Relaxed structures from a DFT study of an adlayer of atomic N on Si-terminated C54-TiSi2(111)

They can include metastable forms and reference structures, such as a clean host or a free molecule. Learned potentials proposed many of the starting structures, and made any amorphous part.

A slab (N21Si48Ti24), relaxed in rev-vdW-DF2 with the first 30 atoms held:
93
Lattice="11.8869 0 0 -3.2621 11.4608 0 0 0 22.5" pbc="T T F"
Si 0.07 2.651 6
Si 6.014 2.651 6
Si 2.945 6.471 6
Si 8.889 6.471 6
Si -0.123 10.292 6
Si 5.82 10.292 6
Si 3.042 1.896 6.934
Si 8.986 1.896 6.934
Si -0.026 5.716 6.934
Si 5.917 5.716 6.934
Si 2.849 9.536 6.934
Si 8.792 9.536 6.934
Ti 5.072 0.384 7.256
Ti 11.016 0.384 7.256
Ti 2.004 4.204 7.256
Ti 7.947 4.204 7.256
Ti -1.065 8.024 7.256
Ti 4.879 8.024 7.256
Ti -0.968 3.448 8.19
Ti 4.975 3.448 8.19
Ti 1.907 7.269 8.19
Ti 7.85 7.269 8.19
Ti -1.162 11.089 8.19
Ti 4.782 11.089 8.19
Si 1.062 1.936 8.512
Si 7.005 1.936 8.512
Si 3.937 5.757 8.512
Si 9.88 5.757 8.512
Si 0.868 9.577 8.512
Si 6.812 9.577 8.512
Si 9.943 1.217 9.337
Si 3.812 8.854 9.314
Si 3.916 1.179 9.376
Si 0.916 5.056 9.448
Si 6.905 5.062 9.444
Si -2.123 8.889 9.421
Si 2.864 3.463 9.677
Si 8.855 3.471 9.674
Si -0.209 7.261 9.67
Si 5.77 7.303 9.658
Si 2.638 11.106 9.665
Si 8.652 11.131 9.709
Si 5.642 2.54 10.511
Si 2.821 6.479 10.504
Si 5.716 10.301 10.535
Si -0.04 2.743 10.602
Si 8.782 6.562 10.578
Si -0.224 10.38 10.606
Ti 7.895 1.134 11.021
Ti 1.808 8.753 10.967
Ti 2.029 1.258 11.157
Ti 4.903 5.111 11.161
Ti 7.812 8.916 11.151
Ti -1.062 5.078 11.29
Ti 10.848 0.478 11.938
N 6.676 2.889 11.888
Ti -1.197 8.133 11.935
Ti 4.717 8.109 11.868
Ti 1.897 4.324 11.97
N 3.257 9.28 12.041
N 9.363 1.593 12.1
Ti 7.994 4.293 12.084
Ti 4.877 0.317 12.193
N 3.894 4.081 12.546
N 0.859 8.063 12.646
N 1.078 0.311 12.703
N 6.903 0.401 12.709
N 6.757 8.036 12.684
N 9.874 4.067 12.839
Si 3.659 2.417 12.944
Si 0.679 6.377 12.861
Si 6.611 6.355 12.883
N -1.061 6.412 13.037
N 4.873 6.375 13.026
Si -2.445 10.096 12.969
N 1.965 2.678 13.25
N 7.74 10.335 13.261
Si 3.471 10.281 13.426
Si 6.678 1.99 13.454
Si 0.659 1.7 13.588
Si 9.554 2.486 13.573
N 1.966 5.595 13.625
Si 6.375 9.434 13.568
N 4.987 1.794 13.745
N 7.906 5.642 13.675
Si 0.536 9.398 13.652
Si 3.665 5.361 13.758
N -1.134 9.369 13.779
Si 9.606 5.467 13.887
N 1.797 10.427 13.951
N 11.024 1.814 14.126
N 4.865 9.614 14.134
N 8.006 2.657 14.239

A slab (N21Si48Ti24), relaxed in rev-vdW-DF2 with the first 30 atoms held:
93
Lattice="11.8869 0 0 -3.2621 11.4608 0 0 0 22.5" pbc="T T F"
Si 0.07 2.651 6
Si 6.014 2.651 6
Si 2.945 6.471 6
Si 8.889 6.471 6
Si -0.123 10.292 6
Si 5.82 10.292 6
Si 3.042 1.896 6.934
Si 8.986 1.896 6.934
Si -0.026 5.716 6.934
Si 5.917 5.716 6.934
Si 2.849 9.536 6.934
Si 8.792 9.536 6.934
Ti 5.072 0.384 7.256
Ti 11.016 0.384 7.256
Ti 2.004 4.204 7.256
Ti 7.947 4.204 7.256
Ti -1.065 8.024 7.256
Ti 4.879 8.024 7.256
Ti -0.968 3.448 8.19
Ti 4.975 3.448 8.19
Ti 1.907 7.269 8.19
Ti 7.85 7.269 8.19
Ti -1.162 11.089 8.19
Ti 4.782 11.089 8.19
Si 1.062 1.936 8.512
Si 7.005 1.936 8.512
Si 3.937 5.757 8.512
Si 9.88 5.757 8.512
Si 0.868 9.577 8.512
Si 6.812 9.577 8.512
Si 0.927 5.032 9.299
Si 4.011 1.233 9.443
Si 6.795 5.014 9.37
Si -2.108 8.88 9.43
Si 3.82 8.861 9.368
Si 9.945 1.229 9.463
Si -0.207 7.28 9.645
Si 8.769 3.419 9.656
Si 2.887 3.499 9.682
Si 5.756 7.296 9.674
Si 2.687 11.108 9.701
Si 8.643 11.09 9.711
Si 8.544 6.36 10.432
Si -0.062 2.692 10.506
Si 2.847 6.484 10.521
Si 5.831 2.677 10.554
Si 5.736 10.377 10.619
Si -0.171 10.41 10.669
Ti -1.083 4.964 10.919
Ti 4.873 5.03 11.064
Ti 1.797 8.715 11.091
Ti 2.038 1.348 11.184
Ti 7.924 1.28 11.243
Ti 7.91 8.839 11.281
Ti 1.819 4.4 11.926
N 9.19 7.026 11.934
Ti 4.706 8.041 11.9
Ti 10.917 0.538 12.003
Ti 7.644 4.31 12.014
N 0.32 5.541 12.016
Ti 5.019 0.463 12.075
Ti -1.118 8.162 12.101
N 3.27 9.175 12.18
N 1.018 0.377 12.607
N 9.736 4.407 12.556
N 6.927 0.273 12.723
N 3.941 4.321 12.72
N 6.662 7.995 12.705
Si 9.687 2.718 12.814
N 0.856 8.052 12.833
Si 3.745 2.628 12.852
N 7.951 2.572 13.001
N 2.002 2.652 12.984
Si -2.378 10.175 12.96
Si 6.363 6.318 13.125
N 7.797 10.264 13.238
Si 9.401 5.936 13.37
Si 0.494 6.44 13.478
N 5.003 1.846 13.642
N 10.954 1.897 13.568
Si 6.383 9.434 13.598
Si 3.502 10.194 13.555
N 7.747 5.552 13.735
Si 3.498 5.674 13.66
N 4.776 6.721 13.718
Si 6.706 1.639 13.838
Si 0.777 1.684 13.789
Si 0.617 9.492 13.75
N -1.046 9.583 13.796
N 1.908 5.644 14.026
N -1.107 6.662 14.022
N 1.899 10.438 14.167
N 4.978 9.836 14.294

A slab (N24Si48Ti24), relaxed in rev-vdW-DF2 with the first 30 atoms held:
96
Lattice="11.8869 0 0 -3.2621 11.4608 0 0 0 22.5" pbc="T T F"
Si 0.07 2.651 6
Si 6.014 2.651 6
Si 2.945 6.471 6
Si 8.889 6.471 6
Si -0.123 10.292 6
Si 5.82 10.292 6
Si 3.042 1.896 6.934
Si 8.986 1.896 6.934
Si -0.026 5.716 6.934
Si 5.917 5.716 6.934
Si 2.849 9.536 6.934
Si 8.792 9.536 6.934
Ti 5.072 0.384 7.256
Ti 11.016 0.384 7.256
Ti 2.004 4.204 7.256
Ti 7.947 4.204 7.256
Ti -1.065 8.024 7.256
Ti 4.879 8.024 7.256
Ti -0.968 3.448 8.19
Ti 4.975 3.448 8.19
Ti 1.907 7.269 8.19
Ti 7.85 7.269 8.19
Ti -1.162 11.089 8.19
Ti 4.782 11.089 8.19
Si 1.062 1.936 8.512
Si 7.005 1.936 8.512
Si 3.937 5.757 8.512
Si 9.88 5.757 8.512
Si 0.868 9.577 8.512
Si 6.812 9.577 8.512
Si 4.081 1.203 9.486
Si 10.024 1.203 9.485
Si 1.013 5.023 9.485
Si 6.955 5.024 9.486
Si -2.057 8.842 9.485
Si 3.886 8.842 9.485
Si 2.87 3.336 9.847
Si 8.815 3.336 9.846
Si -0.197 7.155 9.845
Si 5.745 7.156 9.846
Si 2.676 10.976 9.845
Si 8.622 10.976 9.845
Si 0.098 2.693 10.507
Si 6.04 2.691 10.505
Si 2.973 6.512 10.507
Si 8.914 6.512 10.506
Si -0.095 10.334 10.508
Si 5.848 10.334 10.507
Ti 1.937 0.992 10.969
Ti 7.88 0.99 10.969
Ti -1.132 4.813 10.969
Ti 4.811 4.812 10.97
Ti 1.743 8.632 10.969
Ti 7.686 8.632 10.969
N 3.298 3.585 11.688
N 9.24 3.587 11.687
N 0.228 7.406 11.687
N 6.172 7.406 11.687
N -2.839 11.227 11.687
N 3.104 11.226 11.687
Ti 4.896 1.032 12.101
Ti 10.841 1.032 12.101
Ti 1.828 4.852 12.101
Ti 7.771 4.853 12.101
Ti -1.241 8.672 12.101
Ti 4.702 8.673 12.101
N 8.789 1.064 12.749
N 2.653 8.705 12.749
N 8.597 8.705 12.749
N 2.848 1.064 12.75
N -0.222 4.884 12.75
N 5.721 4.885 12.752
Si 3.128 2.692 13.232
Si 9.071 2.693 13.23
Si 0.059 6.513 13.231
Si 6.002 6.514 13.232
Si 2.934 10.333 13.232
Si 8.878 10.333 13.231
Si 0.098 3.403 13.521
Si 6.04 3.405 13.525
Si 2.972 7.224 13.521
Si 8.915 7.224 13.522
Si -0.096 11.043 13.521
Si 5.847 11.044 13.521
N 4.723 2.461 13.818
N 10.667 2.458 13.813
N 1.723 3.399 13.828
N 7.667 3.399 13.828
N 1.655 6.28 13.816
N 7.598 6.281 13.816
N -1.345 7.219 13.827
N 4.598 7.22 13.828
N -1.414 10.1 13.816
N 4.53 10.1 13.816
N 1.53 11.039 13.828
N 7.473 11.039 13.827

A slab (N24Si48Ti24), relaxed in rev-vdW-DF2 with the first 30 atoms held:
96
Lattice="11.8869 0 0 -3.2621 11.4608 0 0 0 22.5" pbc="T T F"
Si 0.07 2.651 6
Si 6.014 2.651 6
Si 2.945 6.471 6
Si 8.889 6.471 6
Si -0.123 10.292 6
Si 5.82 10.292 6
Si 3.042 1.896 6.934
Si 8.986 1.896 6.934
Si -0.026 5.716 6.934
Si 5.917 5.716 6.934
Si 2.849 9.536 6.934
Si 8.792 9.536 6.934
Ti 5.072 0.384 7.256
Ti 11.016 0.384 7.256
Ti 2.004 4.204 7.256
Ti 7.947 4.204 7.256
Ti -1.065 8.024 7.256
Ti 4.879 8.024 7.256
Ti -0.968 3.448 8.19
Ti 4.975 3.448 8.19
Ti 1.907 7.269 8.19
Ti 7.85 7.269 8.19
Ti -1.162 11.089 8.19
Ti 4.782 11.089 8.19
Si 1.062 1.936 8.512
Si 7.005 1.936 8.512
Si 3.937 5.757 8.512
Si 9.88 5.757 8.512
Si 0.868 9.577 8.512
Si 6.812 9.577 8.512
Si 3.967 1.248 9.321
Si 9.91 1.248 9.321
Si 0.892 5.045 9.332
Si 6.835 5.044 9.331
Si -2.176 8.887 9.306
Si 3.768 8.887 9.306
Si 2.879 3.531 9.643
Si 8.822 3.53 9.642
Si -0.228 7.323 9.732
Si 5.716 7.323 9.732
Si 2.633 11.16 9.712
Si 8.576 11.16 9.712
Si -0.017 2.738 10.59
Si 5.926 2.738 10.59
Si 2.872 6.528 10.592
Si 8.815 6.528 10.592
Si -0.175 10.411 10.597
Si 5.768 10.412 10.596
Ti 1.989 1.183 11.073
Ti 7.932 1.183 11.073
Ti 1.822 8.806 11.055
Ti 7.766 8.806 11.055
Ti -1.002 5.027 11.168
Ti 4.942 5.028 11.168
Ti 1.93 4.222 11.949
Ti 7.875 4.22 11.948
N -2.607 9.445 12.021
N 3.336 9.445 12.022
N 3.409 1.958 12.081
N 9.351 1.96 12.081
Ti 4.878 0.728 12.177
Ti 10.821 0.729 12.178
N 0.594 5.482 12.2
N 6.54 5.481 12.2
Ti -1.186 8.218 12.178
Ti 4.758 8.218 12.177
N 1.021 0.687 12.805
N 6.964 0.687 12.805
N 0.849 8.261 12.771
N 6.793 8.261 12.77
N 3.818 4.554 12.874
N 9.76 4.555 12.875
Si -2.436 10.507 13.373
Si 3.508 10.507 13.374
Si 3.666 2.922 13.511
Si 9.609 2.923 13.512
Si 0.708 6.647 13.5
Si 6.652 6.647 13.499
Si 0.581 9.704 13.686
Si 6.525 9.704 13.686
Si 0.779 2.109 13.76
Si 6.723 2.109 13.761
Si 3.555 5.991 13.831
Si 9.498 5.992 13.832
N -0.988 6.893 13.856
N 4.956 6.892 13.854
N 1.859 10.736 13.874
N 7.802 10.736 13.872
N 5.102 2.201 14.01
N 11.045 2.201 14.009
N -1.019 9.83 14
N 4.925 9.829 14
N 2.054 3.101 14.094
N 7.998 3.101 14.096
N 2.091 6.4 14.416
N 8.034 6.402 14.417

A slab (N24Si48Ti24), relaxed in rev-vdW-DF2 with the first 30 atoms held:
96
Lattice="11.8869 0 0 -3.2621 11.4608 0 0 0 22.5" pbc="T T F"
Si 0.07 2.651 6
Si 6.014 2.651 6
Si 2.945 6.471 6
Si 8.889 6.471 6
Si -0.123 10.292 6
Si 5.82 10.292 6
Si 3.042 1.896 6.934
Si 8.986 1.896 6.934
Si -0.026 5.716 6.934
Si 5.917 5.716 6.934
Si 2.849 9.536 6.934
Si 8.792 9.536 6.934
Ti 5.072 0.384 7.256
Ti 11.016 0.384 7.256
Ti 2.004 4.204 7.256
Ti 7.947 4.204 7.256
Ti -1.065 8.024 7.256
Ti 4.879 8.024 7.256
Ti -0.968 3.448 8.19
Ti 4.975 3.448 8.19
Ti 1.907 7.269 8.19
Ti 7.85 7.269 8.19
Ti -1.162 11.089 8.19
Ti 4.782 11.089 8.19
Si 1.062 1.936 8.512
Si 7.005 1.936 8.512
Si 3.937 5.757 8.512
Si 9.88 5.757 8.512
Si 0.868 9.577 8.512
Si 6.812 9.577 8.512
Si 3.958 1.244 9.309
Si 9.901 1.244 9.309
Si 0.889 5.064 9.309
Si 6.832 5.064 9.309
Si -2.18 8.884 9.309
Si 3.764 8.884 9.309
Si 2.846 3.526 9.702
Si 8.789 3.525 9.7
Si -0.223 7.346 9.7
Si 5.721 7.346 9.702
Si 2.652 11.166 9.7
Si 8.596 11.167 9.702
Si 0.013 2.738 10.6
Si 5.956 2.736 10.601
Si 2.888 6.558 10.6
Si 8.831 6.557 10.601
Si -0.181 10.377 10.601
Si 5.763 10.378 10.6
Ti 2.022 1.172 11.073
Ti 7.963 1.171 11.074
Ti -1.049 4.991 11.074
Ti 4.897 4.993 11.073
Ti 1.826 8.812 11.074
Ti 7.772 8.813 11.073
Ti 4.952 0.579 12.108
Ti 10.894 0.588 12.114
N 3.535 1.8 12.069
N 9.471 1.806 12.068
Ti 1.882 4.409 12.114
Ti 7.827 4.4 12.108
N 0.459 5.627 12.069
N 6.409 5.62 12.069
Ti -1.185 8.22 12.107
Ti 4.757 8.229 12.114
N -2.603 9.44 12.069
N 3.334 9.447 12.069
N 1.048 0.655 12.801
N 6.989 0.658 12.804
N 3.923 4.475 12.801
N 9.864 4.478 12.804
N 0.852 8.299 12.804
N 6.798 8.295 12.801
Si 3.73 2.851 13.435
Si 9.67 2.854 13.437
Si 0.658 6.674 13.437
Si 6.605 6.671 13.435
Si -2.407 10.492 13.435
Si 3.533 10.495 13.437
Si 0.779 2.089 13.729
Si 6.72 2.093 13.734
Si 3.654 5.909 13.729
Si 9.595 5.913 13.734
Si 0.583 9.733 13.734
Si 6.529 9.729 13.729
N 2.084 3.084 13.932
N 8.027 3.085 13.939
N -0.984 6.905 13.939
N 4.959 6.904 13.932
N 1.891 10.725 13.939
N 7.834 10.724 13.932
N 5.14 2.244 14.109
N 11.084 2.233 14.096
N 2.072 6.053 14.096
N 8.015 6.063 14.109
N -0.997 9.884 14.109
N 4.946 9.873 14.096

A slab (N28Si48Ti24), relaxed in rev-vdW-DF2 with the first 30 atoms held:
100
Lattice="11.8869 0 0 -3.2621 11.4608 0 0 0 22.5" pbc="T T F"
Si 0.07 2.651 6
Si 6.014 2.651 6
Si 2.945 6.471 6
Si 8.889 6.471 6
Si -0.123 10.292 6
Si 5.82 10.292 6
Si 3.042 1.896 6.934
Si 8.986 1.896 6.934
Si -0.026 5.716 6.934
Si 5.917 5.716 6.934
Si 2.849 9.536 6.934
Si 8.792 9.536 6.934
Ti 5.072 0.384 7.256
Ti 11.016 0.384 7.256
Ti 2.004 4.204 7.256
Ti 7.947 4.204 7.256
Ti -1.065 8.024 7.256
Ti 4.879 8.024 7.256
Ti -0.968 3.448 8.19
Ti 4.975 3.448 8.19
Ti 1.907 7.269 8.19
Ti 7.85 7.269 8.19
Ti -1.162 11.089 8.19
Ti 4.782 11.089 8.19
Si 1.062 1.936 8.512
Si 7.005 1.936 8.512
Si 3.937 5.757 8.512
Si 9.88 5.757 8.512
Si 0.868 9.577 8.512
Si 6.812 9.577 8.512
Si -2.175 8.863 9.355
Si 4.031 1.158 9.507
Si 9.92 1.209 9.451
Si 1.065 5.187 9.454
Si -0.229 7.323 9.53
Si 3.842 8.841 9.494
Si 7.027 5.019 9.552
Si 8.575 11.024 9.708
Si 2.893 3.382 9.939
Si 2.664 10.983 9.854
Si 9.027 3.496 9.973
Si 5.856 7.285 9.974
Si 5.818 2.659 10.374
Si 0.338 3.083 10.388
Si 8.826 6.643 10.441
Si -0.37 10.136 10.425
Si 3.046 6.586 10.526
Si 5.767 10.306 10.487
Ti 1.824 1.022 11.021
Ti 7.813 1.019 11.037
Ti 4.838 4.957 11.055
Ti 1.613 8.573 11.086
Ti 7.813 8.95 11.149
Ti -0.935 5.183 11.151
N -2.877 11.035 11.535
N 9.386 3.559 11.744
N 3.35 3.744 11.704
N 3.037 11.085 11.653
N 6.338 7.529 11.794
N 0.392 2.212 11.894
N 6.518 2.34 11.934
N 0.514 6.813 11.934
Ti -1.077 8.001 11.858
Ti 10.834 0.896 12.138
N 9.462 6.283 12.077
Ti 4.643 8.578 12.105
N -0.017 9.745 12.086
Ti 1.803 5.04 12.313
Ti 5.03 1.035 12.475
Ti 8.075 4.936 12.466
N 3.064 1.073 12.578
N 5.996 4.931 12.711
N 8.802 1.036 12.805
N 8.972 8.699 12.812
N 2.621 8.6 12.874
N -0.162 4.761 13.035
Si 3.224 2.743 13.211
Si 9.198 2.644 13.342
Si 6.16 6.568 13.321
Si 2.896 10.242 13.268
Si 6.237 3.338 13.393
Si -2.832 10.318 13.356
Si 0.217 3.133 13.456
Si -0.123 10.909 13.455
N 7.436 10.824 13.615
Si 5.807 11.002 13.558
Si 0.151 6.362 13.685
Si 9.138 7.209 13.658
N 1.843 3.41 13.849
Si 3.019 7.235 13.815
N 4.666 7.168 13.82
N 4.509 10.031 13.795
N 10.733 2.276 13.941
N 4.799 2.587 13.864
N 7.857 3.5 13.947
N 1.564 11.077 13.894
N 7.688 6.442 14.039
N 1.788 6.231 14.216
N -1.147 7.271 14.193
N -1.552 10.791 14.278

A slab (N28Si48Ti24), relaxed in rev-vdW-DF2 with the first 30 atoms held:
100
Lattice="11.8869 0 0 -3.2621 11.4608 0 0 0 22.5" pbc="T T F"
Si 0.07 2.651 6
Si 6.014 2.651 6
Si 2.945 6.471 6
Si 8.889 6.471 6
Si -0.123 10.292 6
Si 5.82 10.292 6
Si 3.042 1.896 6.934
Si 8.986 1.896 6.934
Si -0.026 5.716 6.934
Si 5.917 5.716 6.934
Si 2.849 9.536 6.934
Si 8.792 9.536 6.934
Ti 5.072 0.384 7.256
Ti 11.016 0.384 7.256
Ti 2.004 4.204 7.256
Ti 7.947 4.204 7.256
Ti -1.065 8.024 7.256
Ti 4.879 8.024 7.256
Ti -0.968 3.448 8.19
Ti 4.975 3.448 8.19
Ti 1.907 7.269 8.19
Ti 7.85 7.269 8.19
Ti -1.162 11.089 8.19
Ti 4.782 11.089 8.19
Si 1.062 1.936 8.512
Si 7.005 1.936 8.512
Si 3.937 5.757 8.512
Si 9.88 5.757 8.512
Si 0.868 9.577 8.512
Si 6.812 9.577 8.512
Si -2.079 8.866 9.43
Si 4.061 1.168 9.525
Si 9.981 1.188 9.456
Si 6.994 5.033 9.511
Si 1.05 5.124 9.471
Si 3.877 8.843 9.484
Si -0.17 7.295 9.822
Si 2.723 11.026 9.818
Si 8.598 11.017 9.766
Si 2.896 3.365 9.916
Si 8.905 3.408 9.862
Si 5.83 7.251 9.923
Si 5.91 2.751 10.367
Si 0.231 2.975 10.383
Si 8.878 6.706 10.405
Si -0.28 10.274 10.372
Si 2.99 6.566 10.546
Si 5.783 10.346 10.503
Ti 1.841 1.051 11.036
Ti 7.882 1.097 11.04
Ti 4.809 4.938 11.04
Ti -1.087 5.053 11.023
Ti 1.731 8.735 11.017
Ti 7.743 8.884 11.082
N -2.869 10.973 11.624
N 3.037 11.083 11.639
N 9.281 3.413 11.664
N 3.399 3.612 11.736
N 0.124 7.181 11.656
N 6.313 7.438 11.752
N 0.381 2.192 11.933
N 6.45 2.326 11.964
N 9.281 6.117 12.002
N 0.276 9.942 11.988
Ti 10.815 0.886 12.128
Ti 4.677 8.567 12.085
Ti 5.018 1.024 12.342
Ti 1.894 4.84 12.258
Ti 7.921 4.775 12.293
Ti -1.126 8.605 12.372
N 2.986 1.044 12.714
N 5.884 4.856 12.722
N -0.144 4.747 12.794
N 2.634 8.65 12.847
N 8.755 8.612 12.828
N 8.797 1.013 12.859
Si 3.208 2.677 13.321
Si 0.062 6.374 13.315
Si 6.112 6.489 13.301
Si 2.948 10.274 13.278
Si 8.941 10.251 13.328
Si 9.15 2.632 13.367
Si 0.181 3.161 13.435
Si 6.164 3.292 13.463
Si 9.02 7.046 13.529
Si 0.005 10.934 13.455
Si 2.996 7.206 13.621
Si 5.837 11.01 13.637
N 1.7 6.22 13.822
N 4.626 7.123 13.784
N 4.561 9.996 13.786
N 7.474 10.936 13.788
N 1.808 3.395 13.883
N 7.798 3.468 13.943
N 1.647 11.122 13.944
N 10.689 2.392 13.985
N 4.763 2.533 13.968
N 7.609 6.328 14.047
N -1.218 7.223 14
N -1.404 10.21 13.998

A slab (N28Si48Ti24), relaxed in rev-vdW-DF2 with the first 30 atoms held:
100
Lattice="11.8869 0 0 -3.2621 11.4608 0 0 0 22.5" pbc="T T F"
Si 0.07 2.651 6
Si 6.014 2.651 6
Si 2.945 6.471 6
Si 8.889 6.471 6
Si -0.123 10.292 6
Si 5.82 10.292 6
Si 3.042 1.896 6.934
Si 8.986 1.896 6.934
Si -0.026 5.716 6.934
Si 5.917 5.716 6.934
Si 2.849 9.536 6.934
Si 8.792 9.536 6.934
Ti 5.072 0.384 7.256
Ti 11.016 0.384 7.256
Ti 2.004 4.204 7.256
Ti 7.947 4.204 7.256
Ti -1.065 8.024 7.256
Ti 4.879 8.024 7.256
Ti -0.968 3.448 8.19
Ti 4.975 3.448 8.19
Ti 1.907 7.269 8.19
Ti 7.85 7.269 8.19
Ti -1.162 11.089 8.19
Ti 4.782 11.089 8.19
Si 1.062 1.936 8.512
Si 7.005 1.936 8.512
Si 3.937 5.757 8.512
Si 9.88 5.757 8.512
Si 0.868 9.577 8.512
Si 6.812 9.577 8.512
Si 1.068 5.19 9.448
Si -2.175 8.839 9.379
Si 4.045 1.179 9.509
Si 9.922 1.199 9.454
Si -0.229 7.311 9.534
Si 3.782 8.88 9.455
Si 7.033 5.03 9.553
Si 5.712 7.289 9.642
Si 8.58 10.996 9.732
Si 2.666 11.025 9.857
Si 2.931 3.415 9.982
Si 9.038 3.502 10.006
Si 5.858 2.714 10.382
Si 0.384 3.095 10.394
Si -0.357 10.138 10.426
Si 3.027 6.575 10.515
Si 8.768 6.591 10.488
Si 5.73 10.262 10.494
Ti 1.854 1.022 11.029
Ti 7.84 1.043 11.04
Ti 4.894 5.041 11.1
Ti 1.622 8.562 11.089
Ti -0.923 5.185 11.167
Ti 7.757 8.871 11.208
N -2.854 11.054 11.538
N 3.071 11.107 11.636
N 3.411 3.782 11.735
N 9.387 3.566 11.772
N 0.41 2.217 11.895
N 6.532 2.36 11.942
N 0.541 6.804 11.933
Ti -1.053 7.992 11.866
Ti 4.745 8.394 12.025
N 9.494 6.292 12.106
N 0.006 9.735 12.083
Ti 10.861 0.9 12.155
N 6.489 7.659 12.156
Ti 1.832 5.049 12.343
Ti 5.066 1.03 12.487
N 3.104 1.078 12.579
Ti 8.114 4.957 12.617
N 8.827 1.014 12.81
N 6.071 4.975 12.779
N 2.672 8.554 12.842
N 9.011 8.701 12.824
N -0.141 4.766 13.05
Si 3.262 2.751 13.219
Si 2.971 10.205 13.212
Si 9.218 2.621 13.353
Si 6.259 3.343 13.412
Si -2.794 10.325 13.352
Si 0.238 3.135 13.459
Si 6.231 6.593 13.52
Si -0.075 10.898 13.451
N 7.478 10.837 13.622
Si 5.844 10.97 13.555
Si 0.183 6.37 13.695
Si 9.192 7.227 13.704
N 1.868 3.41 13.841
N 4.566 9.975 13.762
N 10.759 2.271 13.947
N 4.829 2.588 13.887
Si 3.055 7.24 13.868
N 1.626 11.041 13.856
N 7.88 3.462 13.989
N 4.678 7.08 13.964
N 1.808 6.233 14.225
N 7.801 6.396 14.187
N -1.087 7.309 14.203
N -1.509 10.798 14.269
